Relaxed structures: amorphous As42Ge21Te37

A learned potential made each cell by melting and quenching, and DFT then relaxed it at 0 K.

A cell of the glass, with its volume free (As42Ge21Te37), relaxed in r2SCAN+rVV10:
100
Lattice="14.4086 0 0 0 14.4086 0 0 0 14.4086" pbc="T T T"
Ge 13.864 5.142 0.023
Te 13.98 13.994 0.07
As 6.805 5.081 0.207
Te 7.584 9.342 0.444
Ge 0.246 11.421 0.357
Ge 10.574 3.093 0.457
Ge 3.042 4.759 0.671
As 8.492 14.276 0.714
As 10.523 6.852 1.079
As 3.82 7.09 1.11
As 4.663 3.119 1.491
Ge 8.397 3.655 1.495
Te 12.135 10.756 1.586
As 2.92 1.357 1.725
Te 0.791 4.119 2.097
As 5.963 6.351 2.21
As 7.436 1.551 2.334
Te 11.782 1.647 2.268
As 4.723 14.154 2.292
Te 8.036 12.373 2.491
Ge 1.251 12.047 2.612
As 12.945 6.726 3.375
Ge 13.437 9.187 3.444
Te 1.6 9.519 3.36
As 3.572 12.328 3.416
As 4.707 4.631 3.497
Ge 9.57 1.055 3.596
Te 8.958 4.88 3.726
As 0.959 6.276 3.686
Te 9.342 9.126 3.888
As 10.169 13.052 3.891
Te 14.083 13.482 4.152
Te 5.392 9.434 4.494
Te 6.624 3.671 5.021
Te 1.539 0.885 5.176
As 7.418 7.911 5.191
As 11.904 6.201 5.549
As 3.528 13.631 5.502
Te 12.504 2.593 5.728
Te 12.756 10.334 5.733
As 0.885 4.983 5.805
Ge 10.969 8.477 5.841
Te 9.761 2.188 6.098
Te 9.073 12.453 6.189
Te 3.998 2.792 6.522
As 2.186 8.474 6.724
Te 3.123 6.007 6.751
As 13.958 6.795 6.812
Ge 4.506 9.199 6.973
As 7.742 9.404 7.145
As 2.326 12.091 7.062
Ge 10.137 14.341 7.616
As 6.663 5.945 7.682
As 9.173 5.964 7.689
Te 6.683 0.691 7.829
As 9.776 8.342 7.995
As 4.482 11.422 8.023
As 12.49 2.34 8.372
Te 12.662 14.092 8.356
As 6.155 8.209 8.589
Ge 5.157 2.609 8.843
Te 0.543 3.055 8.819
As 1.93 13.835 8.753
Ge 14.017 5.528 8.966
Ge 1.654 8.815 9.116
Te 13.854 10.183 9.276
As 8.604 0.19 9.556
As 6.167 4.681 9.799
Te 8.133 12.01 9.933
As 8.29 3.45 9.961
Te 10.704 11.003 9.958
Ge 9.569 5.524 10.065
As 3.984 13.907 10.164
Te 3.486 10.418 10.273
As 3.414 1.847 10.424
Te 1.47 6.619 10.494
Te 12.043 4.973 10.628
Ge 1.872 12.674 10.987
Te 8.464 7.409 11.487
Te 13.355 14.25 11.735
As 14.035 10.423 11.972
Ge 12.042 11.973 12.02
Te 7.855 2.775 12.408
As 12.97 8.227 12.531
Te 10.442 1.698 12.612
As 4.354 2.42 12.648
As 2.708 4.277 12.676
Ge 5.693 9.798 12.81
Te 0.318 3.154 12.942
Te 4.623 7.287 13.008
As 9.515 10.196 13.15
Te 6.853 13.341 13.298
As 2.834 0.7 13.672
As 11.474 5.189 13.951
As 10.613 12.249 13.976
Ge 8.426 6.895 14.098
Te 3.64 10.895 14.219
Ge 11.313 8.878 14.25
Te 0.331 7.601 14.397
Ge 4.481 13.354 14.393

A cell of the glass, with its volume free (As42Ge21Te37), relaxed in r2SCAN+rVV10:
100
Lattice="14.4027 0 0 0 14.4027 0 0 0 14.4027" pbc="T T T"
As 4.577 8.273 0.19
Te 11.367 8.323 0.194
Te 7.178 3.048 0.28
Te 2.738 5.016 0.526
As 0.569 12.476 0.572
Te 11.017 12.221 0.752
As 6.786 8.856 1.092
As 11.185 1.195 1.285
Ge 9.72 9.894 1.608
As 3.068 7.265 1.876
As 2.33 11.194 1.88
Te 13.468 5.643 1.951
As 6.854 6.562 1.982
Ge 13.224 11.562 2.033
As 0.519 1.893 2.211
As 13.867 9.188 2.322
Te 3.569 0.421 2.376
Ge 5.851 12.173 2.458
Ge 1.526 4.147 2.766
Te 9.548 4.409 2.78
Te 6.904 0.102 3.054
As 9.045 6.983 3.124
As 12.636 1.851 3.2
As 7.015 10.129 3.247
Ge 4.941 6.925 3.471
As 3.632 12.493 3.488
Ge 12.011 4.184 3.626
As 1.471 9.624 3.607
Te 4.43 3.384 3.652
Te 9.28 13.348 3.964
Te 10.572 9.959 4.201
Te 13.339 13.002 4.189
As 12.577 8.287 4.268
Te 4.918 9.28 4.595
Te 1.186 6.081 4.899
Ge 3.719 1.176 5.047
As 8.07 3.033 5.331
Ge 0.345 11.124 5.274
As 4.617 5.377 5.354
Te 0.97 1.613 5.465
Te 8.477 7.34 5.656
As 11.698 5.158 5.944
Ge 7.016 5.197 5.977
As 13.415 9.357 6.365
As 8.757 12.473 6.409
Ge 1.114 3.959 6.492
Te 6.188 12.071 6.466
As 1.132 8.146 6.719
Ge 9.931 3.61 6.862
Te 1.785 12.446 7.032
Te 6.743 1.831 7.333
As 4.381 7.691 7.53
Te 10.993 1.34 7.642
Ge 8.68 0.149 7.759
Te 13.301 4.252 7.846
As 13.96 13.496 8.007
Te 3.036 3.69 8.203
As 6.84 5.064 8.444
As 3.585 9.87 8.443
Te 10.18 10.08 8.465
As 9.263 5.006 8.87
Ge 2.94 6.198 8.92
As 0.663 7.079 8.889
Te 6.625 7.676 8.889
Ge 5.957 12.66 9.031
Te 3.996 0.007 9.139
As 13.46 11.587 9.504
Te 0.334 0.985 9.616
As 1.61 9.15 9.824
As 7.942 13.783 10.011
Ge 9.455 11.852 10.255
Te 11.54 8.551 10.409
Te 5.269 10.537 10.426
As 9.074 3.226 10.629
Ge 8.893 8.189 10.918
As 0.974 11.785 11.049
Te 11.728 12.895 11.04
As 6.643 3.461 11.111
Te 3.334 5.91 11.45
As 3.524 13.992 11.687
As 2.85 8.472 11.836
As 1.023 14.159 11.808
Te 12.618 5.426 11.909
Ge 11.525 1.434 12.097
Ge 10.127 4.664 12.361
Te 8.664 10.513 12.37
As 6.441 1.519 12.679
Te 3.814 1.945 12.779
Ge 11.662 10.551 13.026
Te 9.433 14.301 12.985
As 6.402 5.016 13.088
Ge 14.277 10.848 13.1
Te 8.611 6.6 13.292
Te 0.722 8.361 13.406
As 11 3.055 14.038
As 12.954 0.48 14.067
As 0.269 2.254 14.193
Ge 13.13 4.152 14.186
As 3.508 10.462 14.191
Te 5.429 12.206 14.283

A cell of the glass, with its volume free (As42Ge21Te37), relaxed in r2SCAN+rVV10:
100
Lattice="14.4725 0 0 0 14.4725 0 0 0 14.4725" pbc="T T T"
As 1.044 7.731 0.18
Te 6.597 2.689 0.305
As 11.28 12.679 0.505
Te 6.765 9.279 0.612
Ge 4.221 1.727 0.907
Ge 7.802 0.633 1.351
As 3.059 3.823 1.447
As 3.164 7.382 1.43
Te 6.342 12.982 1.449
Te 1.986 13.428 1.664
As 0.925 2.618 1.87
Te 13.182 10.616 1.92
Te 11.392 7.139 2.002
Ge 13.906 8.062 2.071
Te 7.088 6.174 2.282
As 13.984 4.637 2.361
As 12.011 3.088 2.601
Te 9.054 11.287 2.691
As 4.103 0.09 2.79
Ge 11.048 9.564 3.039
Ge 6 10.14 3.036
Te 3.34 9.368 3.108
Te 12.255 13.74 3.423
As 6.548 3.944 3.536
As 8.468 1.053 3.781
As 1.284 12.272 3.915
As 13.345 1.583 4.092
As 7.23 7.955 4.229
As 0.221 8.19 4.433
Te 2.793 1.851 4.532
As 1.901 6.322 4.465
As 10.987 4.033 4.676
Ge 8.601 3.35 4.798
As 0.056 4.64 4.777
Ge 10.427 0.198 5.025
Te 6.612 14.147 4.954
As 13.005 6.568 5.305
Te 4.786 4.59 5.361
Ge 9.196 11.222 5.386
As 3.339 12.307 5.366
Ge 1.644 14.177 5.418
As 10.962 9.44 5.507
As 9.435 7.533 5.568
Ge 5.648 6.973 5.92
As 11.738 2.055 6.001
Ge 5.98 1.911 6.561
Te 6.907 10.491 6.55
As 9.256 13.329 6.686
As 2.076 6.898 6.887
As 3.918 8.604 6.909
Te 1.955 10.851 7.026
Te 13.543 12.014 7.106
Te 8.482 2.617 7.295
As 0.184 14.343 7.424
Ge 14.064 6.714 7.498
Ge 8.279 8.465 7.535
Te 7.037 6.271 8.039
As 14.314 4.443 8.373
Te 11.234 13.036 8.386
As 2.712 1.714 8.453
As 3.378 5.441 8.48
As 2.314 13.705 8.481
Te 10.295 5.39 8.791
Te 13.104 8.716 8.795
Ge 5.095 1.348 8.891
As 4.326 7.664 9.224
Te 9.375 9.573 9.609
Te 5.254 11.201 9.718
Ge 12.43 4.452 9.985
Ge 11.03 7.577 9.964
As 1.518 4.979 10.102
Te 8.354 13.971 10.22
Te 2.061 8.583 10.332
Ge 5.733 13.792 10.265
As 1.647 2.502 10.472
Te 5.672 3.193 10.664
Te 1.522 12.976 10.931
Te 12.11 2.045 10.96
Ge 3.108 10.842 11.148
Te 7.404 7.568 11.532
As 12.779 11.915 11.668
Ge 3.518 2.698 12.066
As 12.894 5.51 12.203
Te 14.134 9.677 12.171
As 11.355 7.412 12.4
Te 9.153 4.079 12.455
Te 5.085 6.432 12.619
Ge 8.313 13.013 12.718
Te 10.454 11.14 12.862
Te 5.459 13.719 12.903
As 11.634 3.526 13.117
As 9.14 6.549 13.283
As 3.249 0.631 13.384
As 2.442 4.422 13.557
As 3.436 10.721 13.61
Te 0.433 2.679 13.719
Te 13.454 13.49 13.665
Te 9.841 0.412 14.14
Ge 4.47 8.503 14.127
As 1.101 10.203 14.293

A cell of the glass, with its volume free (As42Ge21Te37), relaxed in r2SCAN+rVV10:
100
Lattice="14.4741 0 0 0 14.4741 0 0 0 14.4741" pbc="T T T"
Te 11.039 4.981 0.113
As 5.607 9.972 0.213
Te 8.708 1.435 0.295
Ge 13.912 12.853 0.415
Te 9.54 9.271 0.714
Te 4.29 5.973 1.376
As 3.592 9.398 1.55
As 6.198 12.958 1.556
Te 0.488 0.4 1.699
Ge 6.545 4.451 1.686
As 2.733 11.693 1.677
As 14.395 5.155 1.889
Ge 13.137 8.656 1.881
Ge 7.365 9.82 2.003
Ge 6.955 0.724 2.172
Te 4.98 2.347 2.283
As 13.596 11.1 2.271
Te 10.311 13.6 2.27
Ge 10.835 8.549 2.856
As 0.483 7.32 2.959
As 4.237 13.082 3.042
As 6.664 7.872 3.263
As 13.079 1.12 3.394
Te 1.905 4.041 3.363
As 9.87 6.305 3.446
As 7.477 11.831 3.438
Ge 4.689 9.288 3.73
Te 1.241 11.127 3.764
Ge 11.909 12.164 3.754
Te 9.313 2.871 3.982
Te 12.008 4.977 4.276
As 8.05 0.54 4.402
As 5.303 11.507 4.645
Ge 0.412 2.276 4.661
As 13.203 7.261 4.777
Te 5.731 4.844 4.866
Te 10.688 10.164 4.924
As 13.221 13.788 5.142
Ge 4.019 2.608 5.362
Te 3.274 7.992 5.484
As 7.466 8.367 5.538
Te 2.013 0.403 5.668
Ge 8.133 4.386 5.758
As 9.241 6.661 5.811
Te 6.068 0.837 6.038
Ge 5.547 7.018 6.358
Te 11.134 0.117 6.522
Te 13.951 3.159 6.943
Te 14.225 6.877 7.132
Te 1.799 11.487 7.483
As 11.536 12.213 7.508
Ge 1.602 1.916 7.834
As 3.753 3.087 7.921
Te 5.872 10.332 7.889
Te 8.062 3.144 8.026
As 3.099 5.468 8.084
As 10.921 5.664 8.076
As 12.896 8.958 8.087
Te 9.079 11.572 8.232
As 5.458 6.175 8.655
As 8.676 5.435 9.188
As 10.931 7.881 9.176
As 1.895 8.245 9.236
Ge 3.797 11.241 9.17
Ge 12.849 12.688 9.585
Ge 5.433 8.459 9.686
As 0.567 11.541 9.82
As 1.26 0.496 9.872
As 11.892 4.352 10.004
Te 13.107 0.752 10.143
As 14.265 9.194 10.161
As 2.363 5.969 10.419
Te 4.227 13.514 10.379
As 0.62 4.123 10.484
Te 9.287 0.621 10.726
Ge 9.305 12.473 10.683
As 3.43 9.392 10.841
As 4.193 2.701 10.904
As 12.227 6.615 11.01
As 9.675 4.189 11.121
Te 7.467 8.446 11.323
Te 11.584 11.351 11.433
As 1.848 2.224 11.595
As 4.492 4.876 12.133
As 13.89 4.872 12.53
As 10.177 6.247 12.46
Te 7.58 12.008 12.606
Ge 7.625 0.166 12.696
Ge 5.457 1.439 12.685
Te 0.733 12.289 12.725
Ge 3.612 12.313 12.739
Te 6.702 3.723 13.366
Te 1.25 8.062 13.505
Te 12.496 2.872 13.557
Te 5.914 7.577 13.584
Te 13.045 8.595 13.758
Te 3.805 0.111 14.236
As 3.214 4.273 14.154
Ge 1.104 5.53 14.194
Te 11.375 12.905 14.245

A cell of the glass, with its volume free (As42Ge21Te37), relaxed in r2SCAN+rVV10:
100
Lattice="14.4792 0 0 0 14.4792 0 0 0 14.4792" pbc="T T T"
Te 12.896 0.526 0.316
Te 6.87 9.744 0.623
Te 10.091 12.103 0.863
Ge 8.677 0.905 1.099
Ge 6.486 7.248 1.124
As 2.29 13.156 1.211
Te 10.711 7.472 1.468
Te 3.809 7.566 1.48
Te 0.23 11.582 1.496
As 7.876 13.162 1.805
Ge 10.976 1.31 1.865
Te 6.974 2.687 2.026
As 4.172 11.708 2.014
Te 10.996 3.902 2.082
As 12.506 9.3 2.124
Te 0.034 6.307 2.801
Te 2.942 3.371 3.09
Ge 10.996 11.015 3.092
Ge 2.514 5.938 3.333
As 4.609 13.686 3.432
Te 7.091 6.545 3.544
As 2.862 10.286 3.55
As 2.152 14.062 3.518
Ge 9.468 7.627 3.743
Ge 10.953 0.209 4.072
As 12.449 12.731 4.253
Te 8.5 13.664 4.308
Te 13.645 8.481 4.379
Ge 9.918 3.745 4.457
As 9.213 10.008 4.492
As 7.652 2.554 4.578
As 13.536 2.798 4.747
As 1.412 11.995 4.698
Te 4.987 9.943 5.033
Te 10.613 6.06 5.547
Ge 2.447 2.829 5.621
As 5.935 4.113 5.622
Ge 4.861 12.471 5.596
As 11.345 2.043 5.719
Te 2.92 6.724 5.784
As 0.611 1.196 5.893
As 13.73 4.803 6.216
Te 11.081 9.469 6.324
Ge 11.907 11.937 6.554
Te 4.688 2.11 6.785
As 1.664 4.762 6.921
Te 2.62 12.732 6.884
As 6.686 13.199 7.064
As 7.675 4.927 7.212
Te 7.381 10.788 7.734
Te 7.003 7.395 7.769
Te 13.998 8.902 7.824
Te 10.396 13.612 7.827
Te 13.857 11.596 8.243
As 0.205 1.386 8.332
Te 8.191 1.643 8.377
Ge 13.454 3.593 8.376
Te 2.91 8.843 8.567
As 4.947 13.821 8.86
As 11.379 2.629 9.248
As 7.741 3.948 9.501
As 10.151 4.812 9.465
Ge 4.971 7.536 9.483
As 1.987 2.544 9.686
Te 14.317 5.612 9.9
Ge 6.873 0.18 10.147
Te 10.421 9.713 10.063
Ge 10.174 12.355 10.147
Te 4.395 5.098 10.268
As 6.94 10.741 10.307
As 2.664 10.634 10.449
Ge 4.784 11.909 10.408
As 3.511 0.842 10.738
As 12.839 9.659 11.09
As 12.285 13.133 11.201
Ge 0.327 1.841 11.414
As 8.048 12.761 11.351
As 12.425 2.622 11.507
Te 5.688 2.007 11.616
As 5.473 8.399 11.754
As 7.964 7.283 12.029
Te 0.78 13.807 12.03
Te 10.246 5.144 12.076
Ge 12.846 5.862 12.053
As 1.756 7.625 12.329
As 3.359 9.528 12.549
Ge 11.519 0.584 12.597
Ge 4.881 6.17 12.605
As 12.394 11.322 12.892
Te 4.867 12.694 12.913
Te 8.983 1.197 12.979
As 12.459 8.084 12.975
Ge 3.041 0.233 13.212
Te 8.909 9.429 13.209
Te 1.465 3.302 13.302
As 0.333 10.958 13.448
As 7.063 5.699 13.745
As 2.81 6.067 13.959
As 0.152 8.514 14.039
Te 13.705 4.596 14.196

A cell of the glass, with its volume free (As42Ge21Te37), relaxed in r2SCAN+rVV10:
100
Lattice="14.5144 0 0 0 14.5144 0 0 0 14.5144" pbc="T T T"
Te 8.285 4.653 0.456
As 4.336 10.166 0.557
As 1.461 2.337 0.712
As 0.518 11.632 0.73
Te 8.233 1.815 0.808
As 11.808 9.365 0.842
Te 7.105 12.535 0.757
Te 8.305 8.301 0.903
Te 14.443 9.075 0.875
Ge 13.719 3.196 1.202
Te 3.016 6.728 1.528
As 5.757 1.609 1.714
Te 5.046 4.164 1.826
As 3.235 13.684 1.774
Te 14.124 5.614 1.979
As 11.576 6.137 2.019
Te 13.274 12.87 2.267
As 2.334 11.451 2.417
As 9.675 11.63 2.536
As 11.892 10.709 2.938
Te 11.822 2.063 3.152
Ge 8.212 9.654 3.304
Ge 10.929 4.524 3.734
As 4.598 13.501 3.806
As 5.114 1.388 4.123
As 8.529 4.269 4.149
As 0.824 1.155 4.207
As 2.778 8.771 4.209
Te 8.718 0.495 4.329
Te 1.908 3.491 4.371
Te 6.022 7.366 4.379
Te 0.189 8.453 4.545
Te 10.16 8.276 4.616
Ge 9.356 12.518 4.786
Te 1.078 11.904 4.918
Ge 2.584 14.124 5.061
Ge 8.335 6.524 5.174
As 3.075 6.728 5.652
Ge 12.248 2.403 5.839
Te 12.471 5.018 5.783
As 6.611 0.446 5.881
As 5.368 3.961 6.018
Te 7.353 11.282 5.988
As 3.06 10.526 6.065
Te 11.562 12.492 6.152
Ge 8.675 3.411 6.488
Te 14.266 1.001 6.611
Ge 3.155 3.128 6.642
As 0.939 7.192 6.786
As 4.988 7.759 6.842
Te 3.317 0.576 7.376
As 10.375 1.876 7.372
As 6.666 2.402 7.397
As 12.801 8.456 7.722
Te 8.305 5.817 7.79
Ge 1.671 9.354 7.772
Ge 5.547 5.551 7.91
As 10.4 8.918 8.102
Ge 10.419 11.357 8.169
Te 1.96 4.561 8.435
As 8.007 11.567 8.497
As 14.078 10.414 8.632
As 11.147 3.58 8.974
As 8.127 13.94 9.185
Te 4.347 12.043 9.521
Te 3.2 8.237 9.64
As 13.423 7.223 9.785
As 11.638 12.396 10.028
Ge 4.062 5.227 10.079
Te 12.837 1.83 10.207
As 4.341 2.698 10.338
As 10.041 8.757 10.51
As 11.177 6.61 10.599
Te 9.148 3.159 10.654
Te 6.025 13.799 10.819
As 14.084 9.344 10.907
Te 1.415 13.09 10.886
As 9.589 13.334 11.123
As 2.09 2.207 11.249
Ge 4.4 10.029 11.196
Ge 11.801 10.28 11.314
Ge 10.594 1.09 11.366
Te 6.92 9.68 11.759
Te 13.718 14.093 12.335
As 2.86 0.177 12.449
Te 5.911 2.327 12.44
Te 1.236 5.928 12.352
Te 5.486 6.415 12.825
Te 11.666 7.012 13.117
Ge 2.205 3.68 13.212
As 2.884 9.767 13.165
As 12.439 3.259 13.622
Ge 3.13 7.316 13.564
Te 11.324 11.293 13.659
Ge 4.604 4.156 13.783
Te 11.218 0.99 13.956
As 1.056 0.129 14.208
Ge 6.736 10.041 14.345
As 4.582 12.587 14.45
Ge 10.857 4.939 14.494
